Relaxed structures from a DFT study of these cases:
- interstitial P in Rh (Fm-3m)
- a neutral Rh vacancy in Rh (Fm-3m)
- P trapped at a vacancy in Rh (Fm-3m)
- P migration by the interstitial mechanism in Rh (Fm-3m)

They can include metastable forms, forms that only their symmetry keeps from distorting, and reference structures, such as a clean host or a free molecule. Many lattices were held, and may come from another functional. Learned potentials proposed many of the starting structures, and made any amorphous part.

A supercell (1 P and 108 Rh atoms), relaxed in r2SCAN:
109
Lattice="0 -11.4166 0 -11.4166 0 0 0 0 -11.4166" pbc="T T T"
Rh -3.806 -3.807 -11.415
P -9.512 -9.514 -9.513
Rh -7.355 -9.514 -9.513
Rh -3.805 -9.514 -9.513
Rh -0.254 -9.515 -9.514
Rh -5.676 -7.57 -9.514
Rh -1.934 -7.571 -9.514
Rh -9.513 -7.356 -9.513
Rh -7.57 -5.677 -9.514
Rh -3.805 -5.701 -9.514
Rh -0.041 -5.677 -9.514
Rh -9.513 -3.805 -9.514
Rh -5.7 -3.806 -9.514
Rh -1.911 -3.806 -9.514
Rh -7.57 -1.934 -9.514
Rh -3.805 -1.912 -9.514
Rh -0.042 -1.935 -9.514
Rh -9.514 -0.255 -9.514
Rh -5.676 -0.042 -9.513
Rh -1.934 -0.042 -9.514
Rh -5.676 -9.514 -7.569
Rh -1.933 -9.515 -7.57
Rh -7.587 -7.588 -7.587
Rh -3.805 -7.602 -7.601
Rh -0.023 -7.588 -7.588
Rh -9.514 -5.677 -7.57
Rh -5.698 -5.698 -7.603
Rh -1.913 -5.699 -7.603
Rh -7.602 -3.806 -7.602
Rh -3.805 -3.806 -7.614
Rh -0.01 -3.806 -7.601
Rh -9.514 -1.934 -7.57
Rh -5.698 -1.914 -7.603
Rh -1.913 -1.913 -7.603
Rh -7.588 -0.024 -7.588
Rh -3.805 -0.011 -7.601
Rh -0.023 -0.024 -7.587
Rh -9.513 -9.514 -7.355
Rh -7.57 -9.514 -5.676
Rh -3.805 -9.515 -5.7
Rh -0.041 -9.514 -5.676
Rh -9.513 -7.571 -5.677
Rh -5.698 -7.603 -5.698
Rh -1.913 -7.604 -5.698
Rh -7.603 -5.698 -5.698
Rh -3.805 -5.704 -5.703
Rh -0.008 -5.7 -5.699
Rh -9.514 -3.806 -5.7
Rh -5.703 -3.806 -5.703
Rh -1.907 -3.806 -5.703
Rh -7.603 -1.914 -5.698
Rh -3.806 -1.908 -5.703
Rh -0.008 -1.914 -5.698
Rh -9.513 -0.042 -5.676
Rh -5.699 -0.009 -5.699
Rh -1.913 -0.009 -5.698
Rh -3.806 -11.415 -3.806
Rh -9.513 -9.514 -3.805
Rh -5.7 -9.515 -3.805
Rh -1.911 -9.514 -3.805
Rh -7.601 -7.602 -3.805
Rh -3.805 -7.614 -3.805
Rh -0.01 -7.602 -3.805
Rh -9.514 -5.701 -3.806
Rh -5.703 -5.704 -3.805
Rh -1.907 -5.704 -3.806
Rh -11.415 -3.807 -3.806
Rh -7.614 -3.806 -3.805
Rh -3.805 -3.806 -3.805
Rh -9.514 -1.912 -3.805
Rh -5.703 -1.908 -3.806
Rh -1.908 -1.909 -3.805
Rh -7.601 -0.011 -3.805
Rh -0.01 -0.011 -3.805
Rh -7.57 -9.515 -1.933
Rh -3.805 -9.514 -1.911
Rh -0.041 -9.514 -1.934
Rh -9.514 -7.571 -1.933
Rh -5.698 -7.604 -1.913
Rh -1.913 -7.604 -1.913
Rh -7.603 -5.699 -1.913
Rh -3.806 -5.704 -1.907
Rh -0.008 -5.699 -1.913
Rh -9.514 -3.806 -1.911
Rh -5.703 -3.806 -1.907
Rh -1.908 -3.806 -1.908
Rh -7.603 -1.913 -1.913
Rh -3.805 -1.909 -1.908
Rh -0.009 -1.914 -1.913
Rh -9.514 -0.042 -1.934
Rh -5.698 -0.009 -1.913
Rh -1.913 -0.009 -1.913
Rh -9.514 -9.515 -0.254
Rh -5.676 -9.514 -0.041
Rh -1.934 -9.514 -0.042
Rh -7.588 -7.588 -0.023
Rh -3.805 -7.602 -0.01
Rh -0.023 -7.588 -0.023
Rh -9.513 -5.677 -0.041
Rh -5.699 -5.699 -0.008
Rh -1.913 -5.699 -0.008
Rh -7.601 -3.806 -0.01
Rh -0.01 -3.806 -0.01
Rh -9.514 -1.935 -0.042
Rh -5.698 -1.914 -0.008
Rh -1.913 -1.914 -0.009
Rh -7.587 -0.024 -0.023
Rh -3.806 -0.011 -0.01
Rh -0.024 -0.025 -0.024

A supercell (1 P and 107 Rh atoms), relaxed in r2SCAN:
108
Lattice="0 -11.4166 0 -11.4166 0 0 0 0 -11.4166" pbc="T T T"
P -0.014 -0.029 -11.407
Rh -7.614 -9.514 -9.513
Rh -3.802 -9.513 -9.512
Rh 0.001 -9.528 -9.527
Rh -9.511 -7.614 -9.513
Rh -5.709 -7.612 -9.512
Rh -1.904 -7.614 -9.513
Rh -7.611 -5.709 -9.512
Rh -3.806 -5.709 -9.513
Rh 0 -5.709 -9.515
Rh -9.512 -3.803 -9.512
Rh -5.708 -3.806 -9.513
Rh -1.904 -3.804 -9.512
Rh -7.613 -1.905 -9.513
Rh -3.803 -1.905 -9.512
Rh 0 -1.888 -9.53
Rh -9.529 0 -9.53
Rh -5.708 -0.001 -9.515
Rh -1.887 0.001 -9.528
Rh -9.512 -9.513 -7.614
Rh -5.708 -9.513 -7.611
Rh -1.905 -9.513 -7.613
Rh -7.612 -7.613 -7.612
Rh -3.804 -7.613 -7.613
Rh 0 -7.609 -7.608
Rh -9.512 -5.709 -7.611
Rh -5.708 -5.709 -7.61
Rh -1.904 -5.709 -7.612
Rh -7.613 -3.805 -7.613
Rh -3.804 -3.805 -7.613
Rh 0 -3.811 -7.607
Rh -9.513 -1.905 -7.614
Rh -5.708 -1.905 -7.611
Rh -1.904 -1.905 -7.614
Rh -11.415 0.001 -7.608
Rh -7.607 -0.001 -7.608
Rh -3.81 -0.001 -7.607
Rh -7.611 -9.513 -5.709
Rh -3.806 -9.513 -5.709
Rh 0 -9.515 -5.709
Rh -9.512 -7.612 -5.709
Rh -5.708 -7.611 -5.709
Rh -1.905 -7.611 -5.709
Rh -7.611 -5.708 -5.709
Rh -3.806 -5.709 -5.708
Rh 0 -5.71 -5.708
Rh -9.513 -3.806 -5.709
Rh -5.708 -3.807 -5.709
Rh -1.904 -3.807 -5.709
Rh -7.611 -1.905 -5.709
Rh -3.806 -1.905 -5.709
Rh 0 -1.903 -5.709
Rh -9.514 -0.001 -5.708
Rh -5.709 -0.001 -5.708
Rh -1.903 -0.001 -5.709
Rh -9.512 -9.512 -3.803
Rh -5.709 -9.513 -3.806
Rh -1.905 -9.513 -3.804
Rh -7.612 -7.613 -3.805
Rh -3.804 -7.613 -3.804
Rh -0.001 -7.609 -3.809
Rh -9.512 -5.709 -3.806
Rh -5.708 -5.709 -3.807
Rh -1.904 -5.709 -3.805
Rh -7.613 -3.805 -3.805
Rh -3.804 -3.804 -3.804
Rh 0 -3.81 -3.81
Rh -9.512 -1.905 -3.803
Rh -5.709 -1.905 -3.806
Rh -1.904 -1.905 -3.804
Rh -7.607 -0.001 -3.809
Rh -3.809 -0.001 -3.81
Rh 0.001 0 -3.809
Rh -1.886 -11.415 -1.888
Rh -11.415 -9.528 -1.89
Rh -7.614 -9.513 -1.904
Rh -3.803 -9.513 -1.905
Rh -9.512 -7.614 -1.905
Rh -5.708 -7.612 -1.905
Rh -1.905 -7.614 -1.904
Rh -7.611 -5.709 -1.905
Rh -3.806 -5.709 -1.905
Rh 0 -5.709 -1.903
Rh -9.512 -3.804 -1.905
Rh -5.709 -3.806 -1.904
Rh -1.905 -3.804 -1.905
Rh -7.613 -1.905 -1.904
Rh -3.803 -1.905 -1.905
Rh 0 -1.888 -1.889
Rh -9.53 0 -1.888
Rh -5.708 -0.001 -1.903
Rh -9.53 -9.527 -0.001
Rh -5.708 -9.515 0
Rh -1.884 -9.532 0
Rh -7.607 -7.608 0
Rh -3.809 -7.609 0
Rh 0.001 -7.609 0
Rh -9.514 -5.709 0
Rh -5.709 -5.71 0
Rh -1.903 -5.709 -0.001
Rh -7.607 -3.81 0
Rh -3.81 -3.811 0
Rh 0 -3.81 -0.001
Rh -9.53 -1.888 0
Rh -5.708 -1.903 0
Rh -1.887 -1.888 0.001
Rh -7.61 0.001 -0.001
Rh -3.808 0 0
